Relaxed surfaces of GeSi2N4 (R-3)

Miller indices refer to the conventional cell with roughly a = 13.4 Å, c = 8.9 Å. A slab's termination, or an adsorbate's site, needn't be the most stable one. Unless it was free, the lattice is the bulk crystal's, which may come from another functional.

A (10-10) slab (18 Ge, 72 N and 36 Si atoms), relaxed in r2SCAN:
126
Lattice="8.8823 0 0 0 13.4244 0 0 0 25.6275" pbc="T T F"
N 0.732 8.162 7.092
N 6.689 8.314 7.226
N 3.709 8.204 7.309
N 8.213 5.566 7.45
N 2.221 5.668 7.415
Si 0.746 6.599 7.365
Si 3.693 6.621 7.428
N 5.111 5.581 7.451
Ge 6.665 6.645 7.493
Ge 0.727 9.625 8.109
N 5.182 10.648 8.116
N 8.061 10.738 8.127
Si 3.732 9.624 8.215
Si 6.644 9.659 8.232
N 2.301 10.71 8.173
N 2.281 2.292 8.384
N 8.077 2.403 8.441
N 5.185 2.37 8.489
Ge 2.224 4.176 8.592
Si 5.18 4.189 8.626
Si 8.136 4.191 8.626
Ge 0.73 1.546 9.143
N 0.737 13.093 9.075
N 3.636 13.244 9.129
N 6.738 13.244 9.089
Si 3.713 1.602 9.161
Si 6.658 1.604 9.155
Si 8.14 12.129 9.248
Si 2.224 12.13 9.283
Ge 5.187 12.156 9.279
N 6.659 4.558 9.438
N 0.683 4.485 9.541
N 3.756 4.544 9.529
N 0.675 8.954 9.875
N 3.772 9.035 9.879
N 6.651 9.06 9.919
Ge 2.218 9.462 10.717
Si 5.188 9.493 10.731
Si 8.134 9.485 10.687
N 3.701 2.186 10.827
N 2.213 11.337 10.835
N 8.142 11.253 10.757
N 0.736 2.148 10.929
N 6.659 2.065 10.856
N 5.199 11.245 10.891
Si 3.691 3.883 11.146
Si 0.749 3.853 11.175
Ge 6.663 3.866 11.189
N 2.222 4.404 11.888
N 5.108 4.442 11.963
N 8.215 4.427 12.006
Ge 3.703 1.126 12.308
Si 6.667 1.131 12.298
Si 0.736 1.152 12.327
N 5.11 8.792 12.309
N 8.202 8.818 12.286
N 2.147 0.182 12.383
N 5.254 0.158 12.374
N 8.145 0.266 12.428
N 2.23 8.702 12.382
Ge 8.143 11.849 12.474
Si 2.218 11.885 12.458
Si 5.184 11.855 12.482
Si 0.737 8.281 13.146
N 6.659 6.446 13.2
N 3.774 6.53 13.245
Si 3.703 8.251 13.17
Ge 6.661 8.288 13.154
N 3.692 11.435 13.246
Ge 2.219 5.586 13.319
Si 5.186 5.56 13.301
Si 8.137 5.581 13.329
N 0.667 6.554 13.254
N 0.811 11.345 13.318
N 6.602 11.319 13.341
N 6.589 2.286 13.622
N 0.814 2.27 13.665
N 3.7 2.308 13.739
Ge 8.141 2.846 14.439
Si 2.23 2.829 14.481
Si 5.173 2.859 14.452
N 5.185 4.564 14.698
N 0.723 8.892 14.737
N 2.22 4.527 14.801
N 8.145 4.647 14.772
N 3.709 8.8 14.793
N 6.662 8.883 14.87
Si 0.734 10.643 14.897
Ge 3.704 10.675 14.91
Si 6.67 10.652 14.94
N 2.15 11.102 15.748
N 8.153 11.077 15.708
N 5.246 11.182 15.753
N 2.165 2.169 16.099
N 5.239 2.227 16.087
N 8.145 2.155 16.19
Ge 0.735 7.98 16.349
Si 3.698 8.006 16.345
Si 6.664 8.008 16.379
Si 2.208 5.111 16.466
Si 8.146 5.108 16.472
Ge 5.191 5.167 16.484
N 2.285 6.892 16.499
N 8.066 6.892 16.538
N 5.184 7.044 16.553
Si 0.741 2.523 17.001
Ge 3.698 2.536 17.036
Si 6.668 2.521 17.002
N 0.737 4.342 17.138
N 6.727 4.31 17.187
N 3.641 4.42 17.244
Si 2.189 10.512 17.412
Si 8.159 10.478 17.395
N 3.62 9.427 17.454
N 6.743 9.398 17.5
N 0.739 9.489 17.512
Ge 5.194 10.511 17.518
Ge 8.139 0.067 18.135
Si 2.229 0.092 18.2
N 3.701 1.044 18.212
N 0.81 1.132 18.177
N 6.591 1.146 18.178
Si 5.176 0.113 18.262
N 2.213 11.933 18.318
N 8.115 11.823 18.402
N 5.189 11.975 18.536

A (11-20) slab (12 Ge, 48 N and 24 Si atoms), relaxed in r2SCAN:
84
Lattice="8.2968 0 0 3.1697 8.2975 0 0 0 26.0789" pbc="T T F"
Ge 2.495 6.186 6.818
N 4.423 0.731 7.332
N 5.285 3.502 7.359
N 6.468 6.258 7.465
Si 0.412 0.615 7.615
N 7.162 1.164 7.601
N 1.626 1.761 7.616
Si 1.456 3.425 7.618
N 8.234 4.051 7.588
N 2.728 4.461 7.564
N 3.859 7.293 7.563
N 9.257 6.761 7.677
Si 5.805 0.128 8.065
Ge 6.793 2.952 8.06
Si 7.911 5.728 8.086
Ge 3.217 1.152 8.531
Si 4.151 3.992 8.493
Si 5.244 6.686 8.498
N 4.599 5.374 9.435
N 3.524 2.699 9.5
N 5.621 8.074 9.525
N 5.784 0.238 9.826
N 7.892 5.621 9.845
N 6.896 2.917 9.933
Si 6.26 1.576 10.83
Ge 8.38 7.091 10.83
Si 7.346 4.323 10.853
Si 3.406 2.66 11.228
Ge 4.471 5.428 11.261
Si 5.52 8.194 11.264
N 2.134 1.567 11.666
N 3.118 4.281 11.746
N 4.927 2.081 11.818
N 4.204 7.186 11.773
N 7.505 1.02 11.912
N 8.654 3.903 11.913
N 6.069 4.812 11.92
N 9.764 6.563 11.926
N 7.009 7.621 11.937
Ge 8.865 2.158 12.44
Si 9.959 4.915 12.428
Si 10.973 7.688 12.439
Ge 5.165 1.991 13.638
Si 6.227 4.759 13.64
Si 7.24 7.531 13.65
N 1.894 4.825 14.142
N 5.377 0.246 14.166
N 6.525 3.129 14.167
N 7.436 5.883 14.153
N 11.131 7.634 14.159
N 0.806 2.068 14.26
N 4.699 5.26 14.305
N 5.785 8.165 14.333
N 3.6 2.582 14.413
Si 3.383 4.252 14.815
Ge 4.432 7.018 14.817
Si 2.327 1.488 14.851
Si 7.77 2.572 15.249
Ge 8.82 5.355 15.249
Si 9.854 8.123 15.226
N 7.134 1.231 16.145
N 9.308 6.826 16.234
N 8.247 3.911 16.253
N 2.209 1.449 16.579
N 3.282 4.372 16.554
N 4.304 7.072 16.644
Ge 2.516 2.996 17.548
Si 1.583 0.157 17.586
Si 3.659 5.761 17.581
Ge 7.237 1.197 18.019
Si 8.225 4.021 18.014
Si 9.289 6.718 17.993
N 7.943 5.685 18.402
N 5.796 0.098 18.49
Si 4.277 0.723 18.461
N 4.108 2.387 18.462
N 6.868 2.985 18.478
Si 5.321 3.534 18.463
N 5.044 5.153 18.516
N 6.175 7.985 18.515
N 2.435 6.188 18.614
N 0.448 0.646 18.72
N 1.311 3.418 18.747
Ge 6.408 6.26 19.261

A (11-20) slab (12 Ge, 48 N and 24 Si atoms), relaxed in r2SCAN:
84
Lattice="8.2968 0 0 3.1697 8.2975 0 0 0 26.0789" pbc="T T F"
Ge 2.478 6.192 6.708
N 4.427 0.758 7.332
N 5.262 3.469 7.366
N 6.462 6.263 7.465
Si 0.405 0.611 7.608
N 7.155 1.168 7.597
N 1.613 1.767 7.624
Si 1.444 3.434 7.609
N 8.216 4.055 7.583
N 2.71 4.47 7.564
N 3.846 7.295 7.561
N 9.255 6.763 7.676
Si 5.815 0.119 8.068
Ge 6.791 2.948 8.066
Si 7.918 5.736 8.086
Ge 3.201 1.16 8.537
Si 4.117 3.998 8.492
Si 5.221 6.695 8.491
N 4.603 5.37 9.429
N 3.526 2.698 9.507
N 5.632 8.07 9.526
N 5.774 0.243 9.826
N 7.885 5.623 9.845
N 6.891 2.92 9.935
Si 6.256 1.578 10.831
Ge 8.379 7.091 10.828
Si 7.343 4.326 10.853
Si 3.407 2.66 11.233
Ge 4.472 5.427 11.257
Si 5.524 8.192 11.264
N 2.135 1.565 11.667
N 3.119 4.282 11.745
N 4.927 2.082 11.824
N 4.205 7.185 11.768
N 7.504 1.019 11.909
N 8.653 3.904 11.91
N 6.068 4.812 11.922
N 9.764 6.564 11.923
N 7.01 7.619 11.94
Ge 8.864 2.158 12.436
Si 9.959 4.916 12.426
Si 10.974 7.687 12.436
Ge 5.166 1.991 13.643
Si 6.226 4.759 13.643
Si 7.241 7.53 13.653
N 1.893 4.828 14.139
N 5.377 0.245 14.169
N 6.526 3.13 14.17
N 7.436 5.883 14.155
N 11.132 7.634 14.156
N 0.806 2.067 14.255
N 4.698 5.261 14.31
N 5.784 8.164 14.333
N 3.598 2.584 14.412
Si 2.326 1.489 14.846
Si 3.379 4.254 14.815
Ge 4.431 7.02 14.822
Si 7.774 2.571 15.247
Si 9.857 8.12 15.226
Ge 8.821 5.355 15.251
N 7.139 1.229 16.144
N 9.315 6.824 16.234
N 8.256 3.906 16.253
N 2.207 1.451 16.572
N 3.271 4.376 16.553
N 4.3 7.076 16.65
Ge 2.532 2.989 17.542
Si 1.616 0.15 17.586
Si 3.682 5.751 17.588
Ge 7.239 1.201 18.013
Si 8.215 4.03 18.011
Si 9.282 6.71 17.993
N 7.945 5.683 18.403
N 5.814 0.094 18.496
Si 4.289 0.714 18.47
N 4.12 2.382 18.454
N 6.875 2.981 18.482
Si 5.328 3.538 18.471
N 5.057 5.151 18.518
N 6.193 7.977 18.515
N 2.441 6.184 18.614
N 0.472 0.68 18.713
N 1.306 3.391 18.747
Ge 6.425 6.255 19.371
